Relaxed surfaces of AsAuBa2 (Fm-3m)

Miller indices refer to the conventional cell with roughly a = 8.2 Å. A slab's termination, or an adsorbate's site, needn't be the most stable one. Unless it was free, the lattice is the bulk crystal's, which may come from another functional.

A (111) slab (6 As, 6 Au and 12 Ba atoms), relaxed in r2SCAN:
24
Lattice="5.6451 0 0 0 9.7776 0 0 0 29.6276" pbc="T T F"
Au 0 3.244 8.026
Ba 2.823 1.805 8.96
Ba 0 6.363 9.099
As 0 9.671 10.132
As 2.823 4.969 10.251
Ba 0 3.212 11.368
Ba 2.823 8.186 11.424
Au 2.823 1.646 12.413
Au 0 6.503 12.467
Ba 2.823 4.901 13.665
Ba 0 9.764 13.663
As 0 3.259 14.814
As 2.823 8.148 14.814
Ba 2.823 1.618 15.962
Ba 0 6.532 15.964
Au 0 0.015 17.161
Au 2.823 4.873 17.214
Ba 2.823 8.109 18.204
Ba 0 3.306 18.259
As 2.823 1.549 19.377
As 0 6.625 19.496
Ba 0 0.155 20.529
Ba 2.823 4.713 20.667
Au 0 3.275 21.602

A (111) slab (3 As, 3 Au and 6 Ba atoms), relaxed in r2SCAN with the first 4 atoms held:
12
Lattice="5.6451 0 0 -2.8225 4.8888 0 0 0 28.4753" pbc="T T F"
Au 2.823 1.63 12.509
Ba 0 0 13.662
As 0 3.259 14.814
Ba 2.823 1.63 15.966
Au 0 3.259 8.026
Ba 2.823 1.63 8.814
As 0 0 10.371
Ba 0 3.259 11.276
Au 0 0 17.182
Ba 0 3.259 18.127
As 2.823 1.63 19.674
Ba 0 0 20.445

A (110) slab (6 As, 6 Au and 12 Ba atoms), relaxed in r2SCAN:
24
Lattice="5.6451 0 0 0 7.9834 0 0 0 29.9127" pbc="T T F"
Ba 2.823 1.939 7.937
Ba 2.823 6.045 7.937
As 0 0 8.042
Au 0 3.992 7.962
As 2.823 3.992 10.64
Au 2.823 0 10.664
Ba 0 2.012 10.738
Ba 0 5.972 10.738
Ba 2.823 1.998 13.524
Ba 2.823 5.985 13.524
As 0 0 13.58
Au 0 3.992 13.584
Au 2.823 0 16.328
As 2.823 3.992 16.333
Ba 0 1.994 16.389
Ba 0 5.99 16.389
Ba 2.823 1.98 19.175
Au 0 3.992 19.248
Ba 2.823 6.003 19.175
As 0 0 19.272
As 2.823 3.992 21.871
Au 2.823 0 21.951
Ba 0 2.053 21.976
Ba 0 5.93 21.976

A (331) slab (14 As, 14 Au and 28 Ba atoms), relaxed in r2SCAN:
56
Lattice="11.2902 0 0 2.8225 12.3032 0 0 0 28.6206" pbc="T T F"
Au 5.645 3.892 7.952
Ba 2.927 2.142 8.454
Ba 8.363 2.145 8.452
As 11.289 0.3 8.882
As 5.647 0.128 8.953
Ba 5.627 10.546 9.235
Ba 11.307 10.555 9.238
Au 2.816 8.466 9.758
Au 8.476 8.479 9.764
Ba 5.661 6.343 10.069
Ba 11.278 6.424 10.222
As 2.742 4.519 10.741
As 8.548 4.503 10.753
Ba 5.64 2.63 11.193
Ba 11.295 2.553 11.307
Au 2.846 0.669 11.495
Au 8.444 0.675 11.492
Ba 2.821 11.027 11.961
Ba 8.47 11.01 11.997
As 5.626 9.047 12.324
As 11.31 9.041 12.356
Ba 2.847 7.137 12.916
Ba 8.443 7.152 12.922
Au 5.649 5.23 13.38
Au 11.288 5.243 13.397
Ba 2.824 3.262 13.941
Ba 8.468 3.258 13.94
As 5.643 1.329 14.269
As 11.292 1.261 14.351
Ba 5.644 11.632 14.68
Ba 11.29 11.635 14.681
Au 2.819 9.664 15.241
Au 8.47 9.651 15.223
Ba 11.315 7.741 15.699
Ba 5.621 7.756 15.705
As 2.842 5.846 16.297
As 8.448 5.853 16.265
Ba 11.288 3.883 16.624
Ba 5.647 3.867 16.66
Au 2.799 1.921 17.126
Au 8.491 1.915 17.129
Ba 5.64 0.037 17.314
Ba 2.828 12.263 17.428
As 5.726 10.375 17.879
As 11.21 10.39 17.867
Ba 8.479 8.469 18.398
Ba 2.807 8.551 18.551
Au 5.652 6.428 18.863
Au 11.282 6.415 18.856
Ba 2.84 4.347 19.385
Ba 8.451 4.339 19.383
As 5.646 2.29 19.739
As 11.288 2.462 19.668
Ba 2.718 0.448 20.167
Ba 8.573 0.446 20.168
Au 2.822 11.001 20.669

A (321) slab (10 As, 10 Au and 20 Ba atoms), relaxed in r2SCAN:
40
Lattice="9.7776 0 0 3.2592 12.1948 0 0 0 25.4014" pbc="T T F"
Au 6.199 6.82 7.513
Ba 8.062 3.403 7.904
Ba 4.49 9.792 7.892
As 9.444 0.387 8.249
Ba 3.371 5.71 8.98
Ba 9.682 11.912 8.977
As 5.075 2.827 9.149
Au 11.38 8.78 9.065
Ba 1.868 2.016 9.922
Ba 8.142 7.997 9.939
As 9.882 5.106 10.034
Au 6.596 11.06 10.012
Au 8.299 1.741 10.876
As 4.867 7.917 10.883
Ba 3.162 10.884 11.271
Ba 6.613 4.662 11.384
Au 3.259 4.333 12.121
As 9.632 10.428 12.109
Ba 4.979 1.354 12.237
Ba 11.35 7.464 12.219
Ba 9.835 3.86 13.182
Ba 6.428 9.97 13.164
As 1.775 0.896 13.293
Au 8.148 6.991 13.28
Ba 4.794 6.662 14.018
Ba 8.246 0.439 14.13
As 6.54 3.407 14.518
Au 3.108 9.583 14.525
Au 4.811 0.264 15.39
As 11.302 6.218 15.368
Ba 3.265 3.326 15.463
Ba 9.54 9.308 15.48
Au 9.804 2.544 16.336
As 6.332 8.496 16.253
Ba 8.036 5.613 16.421
Ba 4.984 11.606 16.425
As 11.741 10.937 17.152
Ba 6.917 1.532 17.51
Ba 3.345 7.921 17.498
Au 5.208 4.504 17.888
